Relaxed structures: GaAs0.1875P0.8125/AlAs0.6875P0.3125 on GaAs(110)

Each layer is strained to the substrate's lattice, and an alloy is one quasirandom cell.

Bulk GaAs0.1875P0.8125, strained in its (110) plane (3 As, 16 Ga and 13 P atoms), relaxed in r2SCAN+rVV10:
32
Lattice="7.9917 0 0 0 11.302 0 0 0 7.6313" pbc="T T T"
As 2.011 4.258 0.941
P 5.977 4.252 0.939
Ga 7.944 5.637 0.915
Ga 4.04 5.685 0.944
P 2.012 9.904 0.939
P 5.98 9.902 0.939
Ga -0.001 11.251 0.915
Ga 3.997 11.296 0.942
P 4.003 1.414 2.868
As 7.984 1.423 2.867
Ga 2.045 2.808 2.904
Ga 5.947 2.848 2.864
P 4.004 7.09 2.87
As 7.986 7.096 2.869
Ga 2.046 8.5 2.861
Ga 5.949 8.507 2.869
P 2.013 4.248 4.787
P 5.98 4.253 4.784
Ga 0 5.601 4.807
Ga 3.997 5.647 4.782
P 2.012 9.902 4.784
P 5.98 9.905 4.784
Ga 7.985 11.242 4.806
Ga 4.003 11.287 4.781
Ga 2.005 2.762 6.641
P 4.002 1.417 6.67
P 7.985 1.409 6.67
Ga 5.986 2.8 6.674
P 4.004 7.093 6.67
P 7.984 7.084 6.669
Ga 2.005 8.453 6.678
Ga 5.987 8.461 6.669

A superlattice of the two layers (32 Al, 28 As, 32 Ga and 36 P atoms), relaxed in r2SCAN:
128
Lattice="7.9917 0 0 0 11.302 0 0 0 31.0254" pbc="T T T"
As 2.013 4.249 0.921
P 5.976 4.246 0.936
Ga 7.944 5.613 0.934
Ga 4.041 5.687 0.915
P 2.017 9.898 0.938
P 5.975 9.897 0.929
Ga 0.001 11.236 0.9
Ga 3.995 11.271 0.99
As 7.985 1.416 2.849
P 4.003 1.411 2.886
Ga 2.047 2.804 2.894
Ga 5.945 2.842 2.864
P 4.003 7.076 2.854
As 7.985 7.08 2.877
Ga 2.041 8.483 2.852
Ga 5.951 8.491 2.858
P 2.012 4.236 4.784
P 5.98 4.243 4.783
Ga 0 5.59 4.816
Ga 3.997 5.635 4.772
P 2.012 9.89 4.774
P 5.979 9.892 4.775
Ga 7.985 11.233 4.794
Ga 4.002 11.277 4.784
Ga 2.005 2.751 6.642
P 4.003 1.404 6.676
P 7.985 1.396 6.666
Ga 5.985 2.788 6.67
P 4.003 7.081 6.663
P 7.984 7.073 6.676
Ga 2.004 8.444 6.67
Ga 5.987 8.451 6.667
Ga 0 11.24 8.549
As 2.011 4.246 8.579
P 5.977 4.241 8.565
Ga 7.943 5.627 8.554
Ga 4.04 5.675 8.572
P 2.012 9.891 8.565
P 5.98 9.889 8.575
Ga 3.996 11.283 8.576
P 4.004 1.402 10.5
As 7.985 1.406 10.509
Ga 2.046 2.797 10.545
Ga 5.948 2.835 10.488
P 4.003 7.079 10.502
As 7.985 7.083 10.512
Ga 2.043 8.489 10.488
Ga 5.948 8.497 10.512
P 2.014 4.239 12.432
P 5.978 4.245 12.397
Ga 3.999 5.637 12.416
P 2.014 9.892 12.406
P 5.978 9.895 12.434
Ga 4 11.28 12.414
Ga 7.989 5.587 12.452
Ga 7.988 11.229 12.457
P 4.004 1.414 14.301
P 7.984 1.413 14.316
Ga 2.004 2.765 14.294
Ga 5.988 2.78 14.264
P 4.002 7.08 14.312
P 7.987 7.079 14.308
Ga 2.002 8.425 14.278
Ga 5.991 8.452 14.322
As 1.997 4.253 16.25
As 5.995 4.252 16.236
Al 0.001 5.692 16.222
Al 3.995 5.69 16.232
As 1.996 9.909 16.236
P 5.996 9.9 16.241
Al 4.042 11.287 16.193
Al 7.946 11.298 16.22
As 4.003 1.384 18.205
As 7.986 1.385 18.246
Al 2.001 2.812 18.225
Al 5.992 2.821 18.225
As 4.005 7.119 18.24
As 7.983 7.122 18.214
Al 5.996 8.571 18.23
Al 1.996 8.535 18.269
As 2.001 4.254 20.205
As 5.991 4.254 20.204
Al 4.003 5.697 20.245
Al 7.986 5.669 20.182
P 1.998 9.907 20.214
P 5.994 9.907 20.211
Al 3.999 11.235 20.184
Al 7.989 11.258 20.248
As 4.002 1.396 22.144
As 7.984 7.117 22.146
Al 2.04 8.483 22.125
P 7.985 1.391 22.156
Al 1.954 2.772 22.157
Al 6.037 2.782 22.155
P 4.005 7.116 22.158
Al 5.953 8.518 22.156
As 2.001 4.255 24.108
As 5.991 4.253 24.12
Al 0 5.676 24.12
Al 3.996 5.704 24.082
As 1.997 9.906 24.122
P 5.995 9.904 24.109
Al 4.039 11.27 24.122
Al 7.949 11.295 24.082
As 4.003 1.393 26.107
As 7.985 1.394 26.1
Al 2.002 2.818 26.089
Al 5.99 2.829 26.117
As 4.004 7.113 26.104
As 7.983 7.118 26.097
Al 1.995 8.528 26.15
Al 5.997 8.562 26.09
As 1.998 4.253 28.07
As 5.993 4.253 28.106
Al 4 5.696 28.115
Al 7.988 5.673 28.064
P 1.995 9.904 28.098
P 5.996 9.905 28.064
Al 4 11.23 28.07
Al 7.986 11.263 28.104
As 4.004 1.392 30.029
P 7.982 1.38 30.02
Al 1.955 2.758 30.012
P 4.004 7.117 30.023
As 7.985 7.122 30.026
Al 2.047 8.504 30.035
Al 5.947 8.517 30.01
Al 6.035 2.793 30.075
